Relaxed structures: R-3c LaCuO3(10-14) on Fm-3m CoSi2(110)

1 cell of LaCuO3(10-14) on 2 of CoSi2(110), with [1-210] along [001]; the film is strained by −2.3% and −3.0% in the plane and +2.3% along its normal. The learned potential PET-MAD placed the film on the substrate, for up to three pairs of terminations. DFT then relaxed up to 6 Å on each side of the interface, with the rest of the substrate held and the rest of the film rigid, and the same atoms of each slab alone.

The interface (14 Co, 10 Cu, 10 La, 30 O and 28 Si atoms), relaxed in r2SCAN+rVV10:
92
Lattice="0 5.3079 0 -7.5065 0 0 0 0 40.32" pbc="T T F"
Co -3.758 0.003 7.247
Co -0.004 0.003 7.247
Si -5.633 1.279 7.316
Si -1.879 1.279 7.316
Si -5.633 4.032 7.311
Si -1.88 4.032 7.311
Si -3.753 1.322 9.09
Si 0 1.322 9.09
Co -5.631 2.656 9.117
Co -1.877 2.656 9.117
Si -3.753 3.993 9.09
Si 0 3.993 9.09
Co -3.755 0.001 10.958
Co -0.002 0.001 10.958
Si -5.63 1.327 10.99
Si -1.877 1.327 10.99
Si -5.63 3.986 10.992
Si -1.877 3.986 10.992
Si -3.753 1.327 12.841
Si 0 1.327 12.841
Co -5.63 2.654 12.841
Co -1.877 2.654 12.841
Si -3.753 3.981 12.841
Si 0 3.981 12.841
Co -3.753 0.003 14.735
Si -5.63 1.3 14.687
Si -1.875 1.3 14.687
Si -5.628 4.008 14.687
Si -1.877 4.008 14.687
Co -7.506 5.305 14.735
Co -5.629 2.654 16.527
Co -1.875 2.654 16.527
Si -7.506 1.303 16.612
Si -3.751 1.304 16.618
Si -7.504 4.003 16.617
Si -3.753 4.005 16.611
Si -5.65 1.348 18.334
Si -1.854 1.351 18.338
Si -5.608 3.956 18.339
Si -1.897 3.959 18.335
Co -3.751 0.016 18.598
Co -7.504 5.291 18.598
O -5.627 2.648 19.499
O -1.875 2.658 19.499
O -3.764 0.193 20.575
O -0.011 5.117 20.576
Cu -5.641 0.004 20.667
Cu -1.888 5.305 20.668
La -3.754 2.626 21.327
La -0.001 2.683 21.326
O -5.751 1.288 22.303
O -1.771 1.337 22.26
O -5.523 3.973 22.259
O -1.998 4.022 22.303
O -3.762 2.452 23.768
Cu -1.883 2.647 23.755
Cu -5.636 2.664 23.755
O -0.008 2.859 23.765
La -7.479 0.023 23.884
La -3.725 5.288 23.884
O -1.74 1.244 25.064
O -5.496 4.069 25.062
O -5.794 1.387 25.201
O -2.038 3.927 25.201
Cu -5.652 0.003 26.55
Cu -1.897 0.003 26.549
O -3.777 0.222 26.546
La -3.776 2.666 26.548
La -0.023 2.644 26.55
O -0.018 5.085 26.552
O -1.767 1.438 27.816
O -5.51 3.87 27.815
O -5.816 1.213 28.085
O -2.064 4.1 28.083
La -0.053 0.009 29.345
O -3.809 2.479 29.329
Cu -5.685 2.64 29.303
Cu -1.933 2.672 29.304
O -0.056 2.835 29.325
La -3.806 5.301 29.344
O -1.844 1.232 30.436
O -5.595 4.079 30.44
O -5.818 1.384 30.975
O -2.064 3.927 30.976
La -3.872 2.644 32.046
La -0.121 2.665 32.045
O -3.865 0.127 32.065
Cu -1.986 0.116 32.15
Cu -5.74 5.195 32.148
O -0.111 5.191 32.063
O -1.951 1.713 33.114
O -5.705 3.596 33.112

The strained slab of R-3c LaCuO3(10-14) alone (10 Cu, 10 La and 30 O atoms), relaxed in r2SCAN+rVV10:
50
Lattice="0 5.3079 0 -7.5065 0 0 0 0 26.88" pbc="T T F"
O -5.589 1.669 6.867
O -1.834 3.637 6.867
Cu -5.561 0.104 7.831
Cu -1.808 5.202 7.831
La -3.675 2.643 7.946
La -7.428 2.663 7.948
O -3.686 0.096 7.962
O -7.439 5.211 7.967
O -1.749 1.394 9.001
O -5.498 3.912 9.001
O -5.67 1.227 9.557
O -1.921 4.079 9.557
La -3.725 0.002 10.639
La -7.478 5.306 10.638
O -3.73 2.508 10.671
Cu -1.853 2.639 10.692
Cu -5.606 2.669 10.692
O -7.483 2.8 10.66
O -1.74 1.196 11.894
O -5.499 4.114 11.892
O -5.756 1.463 12.228
O -1.997 3.847 12.228
Cu -5.651 0.002 13.43
Cu -1.897 0.002 13.43
O -3.777 0.221 13.427
La -0.023 2.643 13.431
La -3.776 2.665 13.429
O -0.018 5.084 13.433
O -1.766 1.438 14.696
O -5.509 3.869 14.696
O -5.816 1.212 14.966
O -2.063 4.099 14.963
La -0.052 0.008 16.225
O -3.808 2.478 16.21
Cu -5.684 2.639 16.184
Cu -1.932 2.671 16.184
O -0.055 2.834 16.206
La -3.805 5.301 16.225
O -1.844 1.231 17.317
O -5.594 4.078 17.321
O -5.818 1.383 17.855
O -2.064 3.926 17.857
O -3.864 0.127 18.946
La -3.871 2.643 18.927
La -0.12 2.664 18.926
O -0.111 5.191 18.944
Cu -1.986 0.115 19.03
Cu -5.739 5.194 19.028
O -1.95 1.712 19.995
O -5.705 3.595 19.993

The interface (14 Co, 10 Cu, 10 La, 30 O and 28 Si atoms), relaxed in r2SCAN+rVV10:
92
Lattice="0 5.3079 0 -7.5065 0 0 0 0 40.32" pbc="T T F"
Co -3.758 0.003 7.241
Co -0.004 0.003 7.241
Si -5.633 1.279 7.31
Si -1.879 1.279 7.31
Si -5.633 4.032 7.305
Si -1.88 4.032 7.305
Si -3.753 1.322 9.084
Si 0 1.322 9.084
Co -5.631 2.656 9.111
Co -1.877 2.656 9.111
Si -3.753 3.993 9.084
Si 0 3.993 9.084
Co -3.755 0.001 10.952
Co -0.002 0.001 10.952
Si -5.63 1.327 10.985
Si -1.877 1.327 10.985
Si -5.63 3.986 10.986
Si -1.877 3.986 10.986
Si -3.753 1.327 12.835
Si 0 1.327 12.835
Co -5.63 2.654 12.835
Co -1.877 2.654 12.835
Si -3.753 3.981 12.835
Si 0 3.981 12.835
Co -3.753 0.003 14.726
Si -5.63 1.3 14.681
Si -1.875 1.3 14.681
Si -5.628 4.007 14.681
Si -1.877 4.007 14.681
Co 0.001 5.304 14.732
Co -5.632 2.653 16.521
Co -1.872 2.654 16.522
Si -3.751 1.306 16.607
Si 0 1.3 16.61
Si -7.504 4.005 16.618
Si -3.753 4.003 16.601
Si -5.649 1.345 18.326
Si -1.855 1.35 18.332
Si -5.605 3.952 18.335
Si -1.9 3.957 18.33
Co -3.751 0.015 18.576
Co -7.504 5.29 18.611
O -5.624 2.641 19.492
O -1.879 2.655 19.493
O -3.762 0.214 20.552
O -0.009 5.12 20.577
Cu -5.638 5.295 20.66
Cu -1.885 5.306 20.665
La -3.754 2.623 21.325
La -0.001 2.679 21.325
O -5.526 3.984 22.22
O -5.756 1.296 22.327
O -1.766 1.327 22.267
O -1.999 4.014 22.285
O -3.763 2.441 23.764
Cu -1.883 2.636 23.755
Cu -5.637 2.652 23.752
O -0.008 2.848 23.767
La -7.486 0.013 23.884
La -3.733 5.277 23.891
O -1.745 1.232 25.076
O -5.492 4.04 25.056
O -5.79 1.348 25.2
O -2.042 3.917 25.191
O -3.779 0.209 26.55
La -0.025 2.631 26.554
La -3.778 2.653 26.552
O -0.02 5.072 26.556
Cu -5.654 5.298 26.554
Cu -1.899 5.298 26.553
O -1.769 1.425 27.82
O -5.512 3.857 27.819
O -5.807 1.235 27.963
O -2.095 4.085 28.073
O -3.806 2.478 29.345
Cu -5.684 2.649 29.279
Cu -1.929 2.668 29.297
O -0.049 2.856 29.265
La -0.063 5.297 29.305
La -3.832 5.267 29.377
O -1.819 1.228 30.444
O -5.811 1.303 30.528
O -5.599 3.991 30.818
O -2.031 3.911 30.922
O -3.819 0.007 32.026
La -3.826 2.526 32.04
La -0.072 2.554 31.994
Cu -1.934 0.043 32.145
Cu -5.705 0.06 32.138
O -0.063 5.059 32.107
O -5.728 1.661 33.125
O -1.92 1.66 33.09

The strained slab of R-3c LaCuO3(10-14) alone (10 Cu, 10 La and 30 O atoms), relaxed in r2SCAN+rVV10:
50
Lattice="0 5.3079 0 -7.5065 0 0 0 0 26.88" pbc="T T F"
O -5.585 1.674 6.856
O -1.831 3.639 6.864
Cu -5.556 0.096 7.808
Cu -1.805 5.194 7.839
La -3.678 2.636 7.938
La -7.42 2.655 7.94
O -3.685 0.098 7.957
O -7.433 5.211 7.961
O -1.744 1.39 9.007
O -5.496 3.914 8.98
O -1.919 4.066 9.546
O -5.67 1.226 9.553
La -7.471 5.296 10.63
La -3.728 5.299 10.634
O -3.736 2.493 10.666
Cu -1.851 2.628 10.691
Cu -5.603 2.655 10.687
O -7.469 2.794 10.656
O -1.735 1.184 11.9
O -5.488 4.092 11.889
O -5.758 1.417 12.211
O -1.997 3.837 12.214
O -3.776 0.21 13.426
La -0.022 2.633 13.43
La -3.775 2.655 13.428
O -0.017 5.073 13.432
Cu -5.65 5.299 13.429
Cu -1.896 5.299 13.429
O -1.765 1.427 14.695
O -5.508 3.859 14.695
O -5.804 1.236 14.838
O -2.092 4.086 14.948
O -0.046 2.857 16.14
O -3.802 2.479 16.22
Cu -5.68 2.651 16.155
Cu -1.926 2.669 16.172
La -0.06 5.298 16.18
La -3.829 5.268 16.252
O -1.816 1.23 17.319
O -5.808 1.305 17.403
O -5.596 3.993 17.694
O -2.028 3.913 17.797
O -3.816 0.009 18.901
La -3.823 2.527 18.915
La -0.069 2.556 18.87
Cu -1.931 0.044 19.021
Cu -5.702 0.062 19.014
O -0.06 5.061 18.983
O -5.724 1.663 20
O -1.917 1.661 19.965
